Relaxed structures: Fm-3m ScS(100) on Pmn21 AgCu2PS4(010)

10 cells of ScS(100) on 3 of AgCu2PS4(010), with [011] along [100]; the film is strained by +3.0% and +0.2% in the plane and −0.3% along its normal. The learned potential PET-MAD placed the film on the substrate, for up to three pairs of terminations. DFT then relaxed up to 6 Å on each side of the interface, with the rest of the substrate held and the rest of the film rigid, and the same atoms of each slab alone.

The interface (18 Ag, 36 Cu, 18 P, 122 S and 50 Sc atoms), relaxed in r2SCAN+rVV10:
244
Lattice="0 7.5813 0 -18.444 0 0 0 0 43.2" pbc="T T F"
S -13.11 2.127 6.727
S -6.962 2.127 6.727
S -0.814 2.127 6.727
S -13.109 5.477 6.739
S -6.961 5.477 6.739
S -0.813 5.477 6.739
S -16.429 3.796 7.235
S -10.281 3.796 7.235
S -4.133 3.796 7.235
Cu -15.18 1.991 7.526
Cu -9.032 1.991 7.526
Cu -2.884 1.991 7.526
Cu -15.182 5.6 7.531
Cu -9.034 5.6 7.531
Cu -2.886 5.6 7.531
P -12.348 3.799 7.635
P -6.2 3.799 7.635
P -0.052 3.799 7.635
Ag -12.361 0.015 7.968
Ag -6.213 0.015 7.968
Ag -0.065 0.015 7.968
S -15.98 0.005 8.15
S -9.833 0.005 8.15
S -3.685 0.005 8.15
Ag -15.37 3.795 9.703
S -12.825 3.792 9.695
Ag -9.222 3.795 9.703
S -6.677 3.792 9.695
Ag -3.074 3.795 9.703
S -0.529 3.792 9.695
P -15.393 0.003 10.145
P -9.245 0.003 10.145
P -3.097 0.003 10.145
S -13.332 -0.001 10.339
S -7.184 -0.001 10.339
S -1.036 -0.001 10.339
Cu -18.431 1.934 10.868
Cu -12.283 1.934 10.868
Cu -6.135 1.934 10.868
Cu -18.437 5.644 10.874
Cu -12.289 5.644 10.874
Cu -6.141 5.644 10.874
S -16.165 1.702 11.042
S -10.017 1.702 11.042
S -3.869 1.702 11.042
S -16.169 5.887 11.042
S -10.021 5.887 11.042
S -3.873 5.887 11.042
S -13.082 2.115 13.034
S -6.934 2.115 13.034
S -0.786 2.115 13.034
S -13.082 5.466 13.034
S -6.934 5.466 13.034
S -0.786 5.466 13.034
Cu -15.339 1.875 13.178
Cu -9.191 1.875 13.178
Cu -3.043 1.875 13.178
Cu -15.339 5.706 13.178
Cu -9.191 5.706 13.178
Cu -3.043 5.706 13.178
S -16.41 3.791 13.772
S -10.262 3.791 13.772
S -4.114 3.791 13.772
P -12.32 3.791 13.979
P -6.172 3.791 13.979
P -0.024 3.791 13.979
Ag -18.431 0 14.225
Ag -12.283 0 14.225
Ag -6.136 0 14.225
S -15.933 0 14.326
S -9.785 0 14.326
S -3.637 0 14.326
S -12.859 3.791 15.981
S -6.711 3.791 15.981
S -0.563 3.791 15.981
Ag -15.357 3.791 16.082
Ag -9.209 3.791 16.082
Ag -3.062 3.791 16.082
P -15.394 0 16.327
P -9.246 0 16.327
P -3.098 0 16.327
S -13.336 0 16.535
S -7.188 0 16.535
S -1.04 0 16.535
Cu -18.413 1.916 17.128
Cu -12.265 1.916 17.128
Cu -6.117 1.916 17.128
Cu -18.413 5.666 17.128
Cu -12.265 5.666 17.128
Cu -6.117 5.666 17.128
S -16.156 1.676 17.272
S -10.008 1.676 17.272
S -3.86 1.676 17.272
S -16.156 5.906 17.272
S -10.008 5.906 17.272
S -3.86 5.906 17.272
S -0.793 2.086 19.22
S -0.822 5.502 19.238
S -13.016 2.161 19.286
S -13.052 5.53 19.304
Cu -15.275 2.064 19.368
S -6.948 2.154 19.398
S -6.913 5.626 19.366
Cu -15.359 5.838 19.437
Cu -9.185 5.764 19.426
Cu -3.062 5.803 19.443
Cu -9.21 1.836 19.466
Cu -3.05 1.81 19.455
S -4.133 3.82 19.799
S -16.433 3.895 19.913
S -10.184 3.816 20.058
P -0.049 3.797 20.117
P -12.244 3.852 20.197
P -6.164 3.907 20.223
Ag -18.085 7.564 20.216
S -9.996 7.567 20.534
S -15.627 0.186 20.576
S -3.703 0.006 20.676
Ag -12.478 0.062 20.756
Ag -6.366 0.232 21.07
Ag -15.287 3.675 22.126
Ag -3.176 3.699 22.062
S -0.67 3.712 22.075
S -12.834 3.832 22.217
S -6.476 4.003 22.329
Ag -9.012 3.684 22.41
P -9.014 7.425 22.41
P -2.764 7.505 22.54
S -0.711 7.488 22.573
Cu -18.174 1.846 22.727
P -15.453 7.418 22.69
Cu -12.008 1.861 22.92
Cu -18.281 5.584 22.929
Cu -12.195 5.87 22.944
Cu -5.341 2.184 23.016
Cu -5.682 6.004 23.091
S -13.336 0.131 23.272
S -10.006 5.771 23.442
S -9.859 1.56 23.459
S -16.169 1.67 23.542
S -3.399 5.778 23.532
S -3.178 1.665 23.597
S -6.425 0.396 23.747
S -16.49 4.941 23.895
Sc -6.178 1.505 26.045
S -11.683 3.504 26.006
Sc -17.095 1.585 26.094
Sc -9.846 1.604 26.115
S -7.96 3.518 26.058
S -4.351 3.531 26.062
S -0.627 3.483 26.071
Sc -17.168 5.338 26.07
Sc -9.86 5.42 26.081
Sc -2.505 5.454 26.144
S -0.583 7.307 26.089
Sc -13.452 1.54 26.205
Sc -2.504 1.611 26.185
Sc -6.143 5.486 26.232
S -15.318 7.274 26.227
S -11.654 7.287 26.178
S -15.253 3.446 26.29
Sc -13.476 5.414 26.268
S -8.054 7.27 26.267
S -4.298 7.315 26.281
S -17.194 1.608 28.713
S -9.819 1.624 28.73
S -6.137 1.62 28.706
S -2.444 1.623 28.747
Sc -11.669 3.503 28.67
Sc -7.984 3.518 28.713
Sc -4.255 3.516 28.68
Sc -0.637 3.491 28.705
S -17.194 5.394 28.73
S -9.823 5.382 28.719
S -2.435 5.396 28.727
Sc -11.649 7.284 28.75
Sc -0.65 7.309 28.7
S -13.471 1.6 28.751
Sc -15.287 3.486 28.797
S -13.485 5.396 28.773
S -6.131 5.4 28.752
Sc -15.302 7.302 28.774
Sc -8.008 7.288 28.788
Sc -4.245 7.296 28.789
Sc -17.191 1.607 31.335
Sc -13.503 1.607 31.335
Sc -9.814 1.607 31.335
Sc -6.125 1.607 31.335
Sc -2.436 1.607 31.335
S -15.347 3.503 31.335
S -11.658 3.503 31.335
S -7.969 3.503 31.335
S -4.281 3.503 31.335
S -0.592 3.503 31.335
Sc -17.191 5.398 31.335
Sc -13.503 5.398 31.335
Sc -9.814 5.398 31.335
Sc -6.125 5.398 31.335
Sc -2.436 5.398 31.335
S -15.347 7.293 31.335
S -11.658 7.293 31.335
S -7.969 7.293 31.335
S -4.281 7.293 31.335
S -0.592 7.293 31.335
S -17.192 1.604 33.87
S -13.503 1.604 33.87
S -9.814 1.604 33.87
S -6.125 1.604 33.87
S -2.436 1.604 33.87
Sc -15.344 3.501 33.942
Sc -11.655 3.501 33.942
Sc -7.967 3.501 33.942
Sc -4.278 3.501 33.942
Sc -0.589 3.501 33.942
S -17.192 5.395 33.87
S -13.503 5.395 33.87
S -9.814 5.395 33.87
S -6.125 5.395 33.87
S -2.436 5.395 33.87
Sc -15.344 7.292 33.942
Sc -11.655 7.292 33.942
Sc -7.967 7.292 33.942
Sc -4.278 7.292 33.942
Sc -0.589 7.292 33.942
Sc -17.19 1.604 36.327
Sc -13.502 1.604 36.327
Sc -9.813 1.604 36.327
Sc -6.124 1.604 36.327
Sc -2.435 1.604 36.327
Sc -17.19 5.394 36.327
Sc -13.502 5.394 36.327
Sc -9.813 5.394 36.327
Sc -6.124 5.394 36.327
Sc -2.435 5.394 36.327
S -15.345 3.499 36.611
S -11.657 3.499 36.611
S -7.968 3.499 36.611
S -4.279 3.499 36.611
S -0.59 3.499 36.611
S -15.345 7.29 36.611
S -11.657 7.29 36.611
S -7.968 7.29 36.611
S -4.279 7.29 36.611
S -0.59 7.29 36.611

The strained slab of Fm-3m ScS(100) alone (50 S and 50 Sc atoms), relaxed in r2SCAN+rVV10:
100
Lattice="0 7.5813 0 -18.444 0 0 0 0 24" pbc="T T F"
S -15.303 3.788 6.689
S -11.614 3.788 6.689
S -7.926 3.788 6.689
S -4.237 3.788 6.689
S -0.548 3.788 6.689
S -15.303 7.579 6.689
S -11.614 7.578 6.689
S -7.926 7.578 6.689
S -4.237 7.578 6.689
S -0.548 7.579 6.689
Sc -17.148 1.892 7.011
Sc -13.46 1.892 7.011
Sc -9.77 1.893 7.011
Sc -6.082 1.892 7.011
Sc -2.393 1.893 7.011
Sc -17.148 5.683 7.011
Sc -13.46 5.683 7.011
Sc -9.77 5.683 7.011
Sc -6.082 5.683 7.011
Sc -2.393 5.683 7.011
Sc -15.302 3.789 9.362
Sc -11.614 3.789 9.362
Sc -7.927 3.789 9.362
Sc -4.235 3.789 9.362
Sc -0.55 3.789 9.362
Sc -15.302 7.579 9.362
Sc -11.615 7.579 9.362
Sc -7.926 7.58 9.362
Sc -4.235 7.579 9.362
Sc -0.55 7.579 9.362
S -17.148 1.894 9.464
S -13.459 1.894 9.464
S -9.77 1.893 9.464
S -6.081 1.894 9.464
S -2.392 1.893 9.464
S -17.148 5.684 9.464
S -13.459 5.684 9.464
S -9.77 5.684 9.464
S -6.081 5.684 9.464
S -2.393 5.684 9.464
S -15.303 0.001 12.005
S -11.615 0.001 12.005
S -7.926 0.001 12.005
S -4.237 0.001 12.005
S -0.548 0.001 12.005
Sc -17.148 1.896 12.005
Sc -13.459 1.896 12.005
Sc -9.77 1.896 12.005
Sc -6.082 1.896 12.005
Sc -2.393 1.896 12.005
S -15.303 3.791 12.005
S -11.615 3.791 12.005
S -7.926 3.791 12.005
S -4.237 3.791 12.005
S -0.548 3.791 12.005
Sc -17.148 5.687 12.005
Sc -13.459 5.687 12.005
Sc -9.77 5.687 12.005
Sc -6.082 5.687 12.005
Sc -2.393 5.687 12.005
S -17.148 1.893 14.54
S -13.459 1.893 14.54
S -9.77 1.893 14.54
S -6.082 1.893 14.54
S -2.393 1.893 14.54
S -17.148 5.683 14.54
S -13.459 5.683 14.54
S -9.77 5.683 14.54
S -6.082 5.683 14.54
S -2.393 5.683 14.54
Sc -15.301 -0.001 14.612
Sc -11.612 -0.001 14.612
Sc -7.923 -0.001 14.612
Sc -4.234 -0.001 14.612
Sc -0.545 -0.001 14.612
Sc -15.301 3.79 14.612
Sc -11.612 3.79 14.612
Sc -7.923 3.79 14.612
Sc -4.234 3.79 14.612
Sc -0.545 3.79 14.612
Sc -17.147 1.892 16.997
Sc -13.458 1.892 16.997
Sc -9.769 1.892 16.997
Sc -6.08 1.892 16.997
Sc -2.392 1.892 16.997
Sc -17.147 5.683 16.997
Sc -13.458 5.683 16.997
Sc -9.769 5.683 16.997
Sc -6.08 5.683 16.997
Sc -2.392 5.683 16.997
S -15.302 3.788 17.281
S -11.613 3.788 17.281
S -7.924 3.788 17.281
S -4.236 3.788 17.281
S -0.547 3.788 17.281
S -15.302 7.579 17.281
S -11.613 7.579 17.281
S -7.924 7.579 17.281
S -4.236 7.579 17.281
S -0.547 7.579 17.281
